Relaxed structures from a DFT study of the fcc Rh(111) / about 15 Å of melt-quenched TiN / fcc Rh(111) junction

They can include metastable forms and reference structures, such as a clean host or a free molecule. Learned potentials proposed many of the starting structures, and made any amorphous part.

One of the parted halves (N51Rh72Ti51), relaxed in r2SCAN with the first 24 atoms held:
174
Lattice="9.31 0 0 -4.655 8.0626 0 0 0 49" pbc="T T F"
Rh 0.182 0.036 39.532
Rh 4.837 0.036 39.532
Rh 2.51 1.38 39.532
Rh 7.165 1.38 39.532
Rh 0.182 2.723 39.532
Rh 4.837 2.723 39.532
Rh -2.145 4.067 39.532
Rh 2.51 4.067 39.532
Rh 0.182 5.411 39.532
Rh 4.837 5.411 39.532
Rh -2.145 6.755 39.532
Rh 2.51 6.755 39.532
Rh 3.285 0.036 41.726
Rh 7.94 0.036 41.726
Rh 0.958 1.38 41.726
Rh 5.613 1.38 41.726
Rh -1.37 2.723 41.726
Rh 3.285 2.723 41.726
Rh 0.958 4.067 41.726
Rh 5.613 4.067 41.726
Rh -1.37 5.411 41.726
Rh 3.285 5.411 41.726
Rh -3.697 6.755 41.726
Rh 0.958 6.755 41.726
Rh 6.196 2.575 14.978
Rh 3.812 3.852 15.23
Rh 3.932 1.176 15.308
Rh 1.612 7.905 15.312
Rh 1.544 2.516 15.418
Rh -0.699 3.828 15.371
Rh -0.74 6.582 15.381
Rh 3.899 6.606 15.425
Rh 8.543 1.208 15.521
Rh 6.235 5.229 15.499
Rh -3.063 7.967 15.737
Rh 1.589 5.22 15.919
Ti 6.474 2.287 17.165
Ti 3.227 2.143 17.334
Ti -1.172 4.931 17.346
Ti 4.375 4.878 17.257
Ti 0.173 7.597 17.32
N -3.065 5.551 17.521
Ti 3.14 7.639 17.507
Ti 0.084 2.122 17.643
Ti -2.955 7.526 17.993
N 6.25 0.625 18.187
N 4.849 3.117 18.209
Ti 1.638 4.862 18.213
N 1.726 2.877 18.402
N -1.397 3.315 18.476
N 0.017 0.322 18.629
N 3.401 0.48 18.626
N 0.067 5.97 18.659
N 3.222 5.954 18.671
Ti 6.124 4.304 19.331
Ti 4.99 1.473 19.556
N -2.865 6.526 19.925
Ti 4.408 6.774 20.019
Ti -0.903 6.973 19.966
Ti 2.034 2.247 20.323
N 6.46 2.5 20.506
Ti -1.004 3.525 20.605
N 1.109 3.902 20.776
N 0.607 7.922 20.861
N 3.754 2.35 21.002
N 4.663 5.035 21.001
Ti 1.247 5.877 21.247
N 3.314 7.458 21.612
Ti 6.672 0.893 21.68
N -0.712 5.728 21.724
Ti 5.244 3.355 21.792
Ti -2.663 5.732 21.778
N 1.612 1.44 22.074
N -0.822 2.36 22.166
Ti 3.871 5.872 22.654
Ti 1.114 3.338 22.813
N -3.663 6.979 22.757
Ti 3.451 1.485 22.883
N 1.847 5.307 22.938
Ti 0.106 0.622 23.026
N 5.564 1.857 23.244
N 6.053 4.436 23.35
Ti 7.484 2.907 23.657
Ti -0.072 6.171 23.768
N 2.892 2.982 23.966
N -0.871 7.994 24.19
N -0.003 3.92 24.458
Ti -3.334 6.344 24.548
N 7.785 1.2 24.558
Ti 4.778 3.5 24.657
N 4.058 5.708 24.744
Ti 2.282 4.792 24.846
N 0.846 0.209 25.033
Ti 5.605 0.691 24.958
N 1.415 6.729 25.071
Ti 0.12 2.067 25.588
Ti 3.478 7.657 25.572
Ti 2.766 0.809 25.801
Ti -1.136 4.637 25.949
N 4.496 1.993 26.192
N 6.285 4.854 26.153
Ti 4.469 5.404 26.772
N 6.515 0.296 26.943
N 1.642 2.156 26.873
N -1.058 2.89 27.028
N 2.366 4.752 26.993
Ti 1.399 6.393 26.998
N -0.215 5.465 27.383
N -1.552 7.878 27.371
Ti 3.378 3.097 27.456
N 4.197 7.217 27.458
Ti 4.942 0.897 27.984
Ti 0.655 3.659 27.979
Ti 6.641 3.803 28
Ti 7.896 1.062 28.152
N 4.751 4.373 28.364
Ti 1.865 0.999 28.545
Ti -1.158 6.56 28.73
N 6.274 2.078 28.975
N 3.389 2.016 29.331
Ti 4.347 6.519 29.27
N 0.298 2.118 29.423
N -1.975 4.777 29.512
N 0.312 7.552 29.624
N 0.867 4.531 29.817
N -3.047 7.48 29.834
Ti 4.868 3.282 30.033
N 3.185 7.87 29.979
N 3.348 4.978 30.424
Ti 6.323 0.885 30.615
Ti 2.093 3.182 30.618
Ti -0.695 3.648 30.633
Ti 1.545 6.104 30.724
Ti 3.378 0.414 30.83
Ti 0.19 0.732 30.883
N 4.581 5.189 30.948
Ti -2.867 5.842 30.968
N 6.367 2.726 31.601
Rh 2.445 1.391 32.842
Rh 0.215 2.727 32.777
Rh 4.744 2.676 32.755
Rh 0.165 5.386 32.784
Rh 7.212 1.368 32.921
Rh -2.126 4.082 32.888
Rh 0.204 8.056 32.876
Rh 2.487 4.068 32.984
Rh 4.784 5.395 32.998
Rh -2.111 6.766 33.013
Rh 2.487 6.758 32.991
Rh -4.487 8.041 33.078
Rh 5.607 1.378 35.146
Rh 3.296 2.717 35.109
Rh 0.952 4.067 35.133
Rh -1.367 5.389 35.14
Rh 3.296 0.064 35.187
Rh 7.923 0.069 35.194
Rh 0.958 1.374 35.194
Rh -1.352 2.729 35.187
Rh 5.598 4.051 35.164
Rh 3.276 5.423 35.206
Rh -3.669 6.732 35.213
Rh 0.947 6.739 35.153
Rh 1.742 0.039 37.376
Rh 6.384 0.037 37.364
Rh -0.596 1.383 37.374
Rh 4.063 1.393 37.354
Rh 1.727 2.727 37.362
Rh 6.389 2.723 37.361
Rh -0.586 4.075 37.354
Rh 4.055 4.067 37.359
Rh -2.916 5.401 37.368
Rh 1.73 5.411 37.374
Rh 4.065 6.75 37.384
Rh -0.583 6.761 37.36

One of the parted halves (N51Rh72Ti51), relaxed in r2SCAN with the first 24 atoms held:
174
Lattice="9.31 0 0 -4.655 8.0626 0 0 0 49" pbc="T T F"
Rh 3.103 0 6.5
Rh 7.758 0 6.5
Rh 0.776 1.344 6.5
Rh 5.431 1.344 6.5
Rh -1.552 2.688 6.5
Rh 3.103 2.688 6.5
Rh 0.776 4.031 6.5
Rh 5.431 4.031 6.5
Rh -1.552 5.375 6.5
Rh 3.103 5.375 6.5
Rh -3.879 6.719 6.5
Rh 0.776 6.719 6.5
Rh 1.552 0 8.694
Rh 6.207 0 8.694
Rh -0.776 1.344 8.694
Rh 3.879 1.344 8.694
Rh 1.552 2.688 8.694
Rh 6.207 2.688 8.694
Rh -0.776 4.031 8.694
Rh 3.879 4.031 8.694
Rh -3.103 5.375 8.694
Rh 1.552 5.375 8.694
Rh -0.776 6.719 8.694
Rh 3.879 6.719 8.694
Rh 4.656 0.011 10.846
Rh 0.003 5.372 10.834
Rh -0.001 0.004 10.906
Rh 2.319 1.345 10.882
Rh 6.99 1.343 10.865
Rh -0.004 2.672 10.872
Rh 4.658 2.681 10.869
Rh 2.33 4.02 10.852
Rh 6.981 4.028 10.857
Rh 4.663 5.378 10.865
Rh -2.334 6.734 10.853
Rh 2.347 6.723 10.853
Rh 3.098 0.01 13.049
Rh 0.762 4.011 13.016
Rh 5.431 4.029 13.043
Rh -1.551 5.397 12.986
Rh 3.118 5.371 13.022
Rh 0.79 6.733 12.971
Rh 5.448 1.341 13.062
Rh 3.1 2.666 13.069
Rh 7.751 2.677 13.069
Rh -3.878 6.73 13.128
Rh 3.113 8.055 13.146
Rh 0.773 1.349 13.189
Rh 1.523 5.39 15.114
Rh 3.858 4 15.227
Rh -0.819 4.076 15.202
Rh -0.746 6.719 15.175
Rh 3.928 1.328 15.334
Rh 6.19 2.691 15.296
Rh -3.076 5.361 15.274
Rh 1.506 8.054 15.309
Rh 1.6 0.003 15.421
Rh 1.544 2.727 15.379
Rh 3.863 6.672 15.378
Rh 8.488 1.342 15.458
Ti -0.417 3.378 17.398
Ti 5.176 4.511 17.383
Ti 1.827 5.369 17.403
N 3.908 6.104 17.399
Ti -1.504 6.39 17.42
N 2.028 0.108 17.502
Ti 3.02 1.945 17.502
N 1.521 3.191 17.466
Ti 4.721 7.926 17.451
N 8.196 1.468 17.638
Ti 6.218 1.129 17.665
N 0.015 5.215 18.124
N 4.861 2.653 18.312
N 1.731 7.379 18.499
N -2.711 5.14 18.594
Ti 3.219 6.554 19.308
N -0.878 7.303 19.276
N 2.731 4.755 19.422
N 4.749 7.759 19.548
Ti 1.406 3.481 19.591
Ti -2.569 8.002 19.577
Ti 8.311 1.465 19.714
N -0.712 3.355 19.74
N 2.436 1.803 19.823
Ti 6.419 3.648 19.904
Ti -0.97 5.423 19.897
N 6.455 1.542 20.013
Ti 4.395 2.058 20.246
Ti 0.833 7.564 20.346
N 4.764 3.647 21.214
N 2.548 6.992 21.267
N -2.181 4.754 21.417
Ti 3.153 4.759 21.402
N 0.024 6.029 21.523
N 1.481 3.705 21.645
Ti 4.606 7.449 21.581
N -2.772 7.677 21.647
N 4.875 0.843 21.77
N -0.312 1.338 21.76
Ti 1.664 1.662 21.812
Ti -0.528 3.513 21.861
Ti 6.989 0.925 22.253
Ti -1.711 6.351 22.602
Ti 5.95 3.954 22.844
Ti 1.43 6.19 22.952
N 3.575 5.578 23.232
N 7.404 2.747 23.275
Ti 4.188 1.078 23.504
N 2.399 1.948 23.533
N 1.95 7.971 23.952
N -0.82 7.314 24.147
N -2.658 5.325 24.177
N 4.813 2.813 24.422
Ti 2.987 3.961 24.361
N 1.146 4.994 24.541
Ti -0.883 4.195 24.625
Ti 1.068 1.648 24.91
Ti 6.773 1.768 25.036
Ti 3.67 6.927 25.018
N -3.971 7.877 25.447
Ti 0.756 7.142 25.518
N -0.701 2.402 25.565
Ti 5.511 4.392 25.553
Ti -2.184 6.689 25.585
N 3.675 5.2 25.97
N 2.223 2.678 26.085
Ti 4.039 1.865 26.285
N -0.588 5.344 26.396
N 7.19 0.015 26.533
Ti 1.282 4.506 26.522
N 5.917 2.767 26.839
N -0.444 8.037 26.868
N 6.112 5.485 27.123
Ti -0.442 1.143 27.161
Ti -1.682 3.88 27.397
Ti 5.778 0.927 27.949
N 0.064 3.074 27.907
Ti 2.739 6.544 27.876
Ti 4.466 4.137 27.97
Ti -0.412 6.482 28.116
N 1.204 0.694 28.223
Ti 1.94 2.471 28.201
N 2.479 4.614 28.237
N 3.886 2.247 28.25
Ti -3.294 6.852 28.472
N 1.278 6.934 29.181
N -1.604 4.543 29.295
N 4.162 7.053 29.274
N -1.584 7.233 29.523
N 5.06 4.126 29.776
N 5.67 1.314 29.914
Ti -0.141 3.468 29.908
N 1.82 2.742 30.217
Ti 2.021 4.923 30.186
Ti 0.902 0.794 30.331
Ti 3.949 2.485 30.346
Ti 7.321 0.019 30.358
N -0.933 1.7 30.38
Ti 6.619 2.936 30.522
Ti 0.007 7.746 30.643
Ti -1.99 5.788 30.836
Ti 4.568 5.752 30.775
Rh 1.208 2.739 32.133
Rh 1.006 5.464 32.237
Rh 3.454 1.339 32.413
Rh 8.189 1.405 32.381
Rh 3.427 4.076 32.445
Rh -1.198 4.016 32.491
Rh -3.516 7.949 32.458
Rh 5.691 2.722 32.626
Rh 3.355 6.764 32.574
Rh 5.841 0.035 32.682
Rh 5.806 5.351 32.827
Rh -1.16 6.803 32.812

One of the parted halves (Rh48), relaxed in r2SCAN with the first 24 atoms held:
48
Lattice="9.31 0 0 -4.655 8.0626 0 0 0 49" pbc="T T F"
Rh -0.607 1.134 39.301
Rh 4.048 1.134 39.301
Rh 1.721 2.478 39.301
Rh 6.376 2.478 39.301
Rh -0.607 3.822 39.301
Rh 4.048 3.822 39.301
Rh -2.934 5.165 39.301
Rh 1.721 5.165 39.301
Rh -0.607 6.509 39.301
Rh 4.048 6.509 39.301
Rh -2.934 7.853 39.301
Rh 1.721 7.853 39.301
Rh 0.945 1.134 41.496
Rh 5.6 1.134 41.496
Rh -1.383 2.478 41.496
Rh 3.272 2.478 41.496
Rh 0.945 3.822 41.496
Rh 5.6 3.822 41.496
Rh -1.383 5.165 41.496
Rh 3.272 5.165 41.496
Rh -3.71 6.509 41.496
Rh 0.945 6.509 41.496
Rh -1.383 7.853 41.496
Rh 3.272 7.853 41.496
Rh 0.944 1.134 34.99
Rh 5.599 1.134 34.99
Rh -1.384 2.478 34.99
Rh 3.271 2.478 34.99
Rh 0.944 3.821 34.99
Rh 5.599 3.821 34.99
Rh -1.384 5.165 34.99
Rh 3.271 5.166 34.99
Rh -3.711 6.509 34.99
Rh 0.944 6.509 34.99
Rh -1.383 7.853 34.99
Rh 3.271 7.853 34.99
Rh 2.497 1.134 37.152
Rh 7.152 1.134 37.152
Rh 0.169 2.478 37.152
Rh 4.824 2.478 37.152
Rh -2.158 3.822 37.152
Rh 2.497 3.821 37.152
Rh 0.169 5.165 37.152
Rh 4.825 5.165 37.152
Rh -2.158 6.509 37.152
Rh 2.497 6.509 37.152
Rh -4.486 7.853 37.152
Rh 0.169 7.853 37.152

One of the parted halves (Rh48, net moment 0.6 μB), relaxed in r2SCAN with the first 24 atoms held:
48
Lattice="9.31 0 0 -4.655 8.0626 0 0 0 49" pbc="T T F"
Rh -0.607 1.134 39.301
Rh 4.048 1.134 39.301
Rh 1.721 2.478 39.301
Rh 6.376 2.478 39.301
Rh -0.607 3.822 39.301
Rh 4.048 3.822 39.301
Rh -2.934 5.165 39.301
Rh 1.721 5.165 39.301
Rh -0.607 6.509 39.301
Rh 4.048 6.509 39.301
Rh -2.934 7.853 39.301
Rh 1.721 7.853 39.301
Rh 0.945 1.134 41.496
Rh 5.6 1.134 41.496
Rh -1.383 2.478 41.496
Rh 3.272 2.478 41.496
Rh 0.945 3.822 41.496
Rh 5.6 3.822 41.496
Rh -1.383 5.165 41.496
Rh 3.272 5.165 41.496
Rh -3.71 6.509 41.496
Rh 0.945 6.509 41.496
Rh -1.383 7.853 41.496
Rh 3.272 7.853 41.496
Rh 0.945 1.134 34.974
Rh 5.6 1.133 34.974
Rh -1.382 2.478 34.974
Rh 3.273 2.478 34.974
Rh 0.946 3.821 34.974
Rh 5.601 3.821 34.974
Rh -1.382 5.166 34.974
Rh 3.273 5.166 34.974
Rh -3.708 6.51 34.974
Rh 0.946 6.509 34.974
Rh -1.381 7.853 34.974
Rh 3.274 7.852 34.975
Rh 2.497 1.134 37.139
Rh 7.151 1.134 37.139
Rh 0.169 2.478 37.139
Rh 4.824 2.478 37.139
Rh -2.159 3.822 37.139
Rh 2.496 3.821 37.139
Rh 0.169 5.165 37.139
Rh 4.824 5.166 37.139
Rh -2.159 6.509 37.139
Rh 2.496 6.509 37.139
Rh -4.486 7.853 37.139
Rh 0.169 7.853 37.139

One of the parted halves (Rh60), relaxed in r2SCAN with the first 24 atoms held:
60
Lattice="9.31 0 0 -4.655 8.0626 0 0 0 49" pbc="T T F"
Rh 3.103 0 6.5
Rh 7.758 0 6.5
Rh 0.776 1.344 6.5
Rh 5.431 1.344 6.5
Rh -1.552 2.688 6.5
Rh 3.103 2.688 6.5
Rh 0.776 4.031 6.5
Rh 5.431 4.031 6.5
Rh -1.552 5.375 6.5
Rh 3.103 5.375 6.5
Rh -3.879 6.719 6.5
Rh 0.776 6.719 6.5
Rh 1.552 0 8.694
Rh 6.207 0 8.694
Rh -0.776 1.344 8.694
Rh 3.879 1.344 8.694
Rh 1.552 2.688 8.694
Rh 6.207 2.688 8.694
Rh -0.776 4.031 8.694
Rh 3.879 4.031 8.694
Rh -3.103 5.375 8.694
Rh 1.552 5.375 8.694
Rh -0.776 6.719 8.694
Rh 3.879 6.719 8.694
Rh 4.652 0.001 10.879
Rh 9.306 0 10.879
Rh 2.324 1.344 10.879
Rh 6.979 1.344 10.88
Rh -0.004 2.688 10.879
Rh 4.651 2.688 10.88
Rh 2.324 4.032 10.879
Rh 6.979 4.032 10.88
Rh -0.004 5.376 10.879
Rh 4.651 5.375 10.88
Rh -2.332 6.719 10.879
Rh 2.324 6.719 10.88
Rh 3.096 0.001 13.07
Rh 7.751 0.001 13.071
Rh 0.768 1.345 13.069
Rh 5.424 1.345 13.071
Rh 3.096 2.688 13.07
Rh 7.751 2.688 13.07
Rh 0.768 4.032 13.069
Rh 5.423 4.031 13.07
Rh -1.558 5.376 13.07
Rh 3.096 5.375 13.069
Rh 0.768 6.72 13.07
Rh 5.423 6.719 13.07
Rh 1.541 0.002 15.221
Rh 6.196 0.001 15.221
Rh 3.868 1.345 15.221
Rh 8.525 1.346 15.22
Rh 1.541 2.688 15.221
Rh 6.197 2.688 15.22
Rh -0.787 4.032 15.222
Rh 3.867 4.031 15.222
Rh 1.541 5.376 15.222
Rh 6.196 5.376 15.223
Rh -0.786 6.72 15.221
Rh 3.869 6.72 15.22

One of the parted halves (N51Rh60Ti51), relaxed in r2SCAN with the first 24 atoms held:
162
Lattice="9.31 0 0 -4.655 8.0626 0 0 0 49" pbc="T T F"
Rh 2.437 0.931 39.034
Rh 7.092 0.931 39.034
Rh 0.11 2.275 39.034
Rh 4.764 2.275 39.034
Rh 2.437 3.619 39.034
Rh 7.092 3.619 39.034
Rh 0.11 4.963 39.034
Rh 4.764 4.963 39.034
Rh -2.218 6.306 39.034
Rh 2.437 6.306 39.034
Rh 0.11 7.65 39.034
Rh 4.764 7.65 39.034
Rh 3.989 0.931 41.228
Rh 8.644 0.931 41.228
Rh 1.661 2.275 41.228
Rh 6.316 2.275 41.228
Rh -0.666 3.619 41.228
Rh 3.989 3.619 41.228
Rh 1.661 4.963 41.228
Rh 6.316 4.963 41.228
Rh -0.666 6.306 41.228
Rh 3.989 6.306 41.228
Rh -2.994 7.65 41.228
Rh 1.661 7.65 41.228
N 5.558 0.038 17.616
N 2.799 1.935 17.625
N 7.89 1.945 17.636
N 0.729 4.008 17.6
Ti 0.652 2.001 17.663
N 5.79 4.057 17.72
N 3.088 5.967 17.708
N -1.473 6.146 17.698
Ti 3.512 0.106 17.813
Ti 5.925 2.078 17.816
Ti 2.74 3.984 17.802
Ti -1.379 4.081 17.841
Ti 0.737 6.047 17.855
Ti 5.742 5.985 17.912
Ti 2.999 7.899 17.871
N 0.64 1.937 19.541
N 3.481 0.091 19.736
N 5.913 2.002 19.708
N 2.865 3.978 19.704
Ti 2.687 1.937 19.803
N 0.669 6.033 19.807
Ti 0.964 8.028 19.819
Ti 7.955 1.933 19.936
N -1.419 4.04 19.886
Ti 0.686 4.018 19.866
Ti 5.884 4.032 19.916
Ti 3.487 5.919 19.853
Ti -1.617 6.137 19.895
N 5.546 6.156 19.93
N 3.162 7.917 19.878
Ti 0.62 0.148 20.56
N 3.954 2.217 21.369
N 1.805 1.441 21.622
Ti 3.439 0.285 21.753
Ti 2.912 3.807 21.762
Ti 5.732 1.999 21.868
N 0.906 4.141 21.876
N 3.299 5.745 21.867
Ti 0.442 6.05 21.87
N 0.89 7.993 21.876
N 7.782 1.798 21.966
N 5.934 3.98 22.009
Ti 5.475 5.901 22.008
N -1.574 6.166 21.977
Ti 3.024 7.748 22.07
Ti -1.168 3.711 22.214
N -4.361 7.776 22.62
Ti 1.235 1.224 23.37
N 5.689 1.949 23.889
N -0.083 2.846 23.898
Ti 5.157 3.866 23.925
Ti 1.312 4.158 23.865
Ti 0.668 8.044 23.882
N 3.185 3.498 24.011
N 0.338 5.94 24.001
Ti -1.828 6.368 23.996
N 3.003 0.338 24.098
N 5.566 5.738 24.192
N 2.627 7.76 24.203
Ti 7.626 1.755 24.36
Ti 4.376 7.219 24.809
Ti 4.125 1.766 25.206
Ti -0.738 4.398 25.376
Ti 1.636 6.483 25.588
N 5.196 0.084 25.922
N 5.073 3.472 26.01
N 1.122 4.4 26.013
N -1.497 2.712 26.124
N -1.772 5.975 26.052
N 0.351 0.522 26.154
Ti 3.053 3.962 26.154
Ti -2.299 7.995 26.23
Ti 5.612 5.316 26.379
N 3.556 6.018 26.425
Ti 0.166 2.207 27.092
Ti 6.327 2.835 27.415
Ti 3.86 7.666 27.828
Ti 0.496 7.935 27.772
Ti 1.751 5.404 27.942
N 2.703 3.618 28.057
N 6.42 4.591 28.103
Ti -1.3 5.802 28.1
N -1.548 7.833 28.06
Ti 3.273 1.807 28.248
N 8.351 1.628 28.598
N 5.244 1.649 28.689
N 0.266 4.506 28.997
N 2.062 7.134 29.048
N 5.023 6.955 29.165
Ti 6.854 0.997 29.828
Ti -2.652 7.826 29.857
Ti -0.771 3.169 30.043
Ti 2.082 3.673 29.957
N 2.676 1.723 30.106
Ti 6.041 4.978 30.061
N -1.618 6.208 30.136
N 4.103 4.449 30.329
Ti 0.462 6.291 30.325
Ti 3.53 6.334 30.326
N 6.622 3.092 30.419
Ti 4.63 2.568 30.516
N 1.683 5.074 31.333
Rh 2.44 0.994 32.116
Rh 0.135 2.265 32.07
Rh 7.119 0.895 32.219
Rh -2.19 6.324 32.156
Rh 7.079 3.564 32.374
Rh 4.719 4.921 32.375
Rh 0.122 7.689 32.409
Rh 4.775 7.673 32.374
Rh 0.075 4.892 32.52
Rh 2.426 3.59 32.612
Rh 2.428 6.38 32.583
Rh 4.785 2.196 32.732
Rh -2.974 7.66 34.516
Rh 8.66 0.932 34.608
Rh 6.313 4.977 34.567
Rh -0.679 6.306 34.626
Rh 3.951 0.899 34.74
Rh 1.654 2.264 34.668
Rh 6.374 2.281 34.729
Rh -0.679 3.6 34.654
Rh 3.99 3.62 34.741
Rh 4.02 6.32 34.655
Rh 1.641 7.688 34.677
Rh 1.649 4.96 34.766
Rh 0.89 0.922 36.844
Rh -1.443 4.962 36.842
Rh 5.55 6.315 36.843
Rh 5.542 0.938 36.889
Rh 3.209 2.274 36.891
Rh 7.882 2.268 36.874
Rh 0.88 3.606 36.885
Rh 5.556 3.631 36.874
Rh 3.221 4.98 36.88
Rh 0.879 6.316 36.875
Rh -1.455 7.634 36.856
Rh 3.219 7.656 36.852
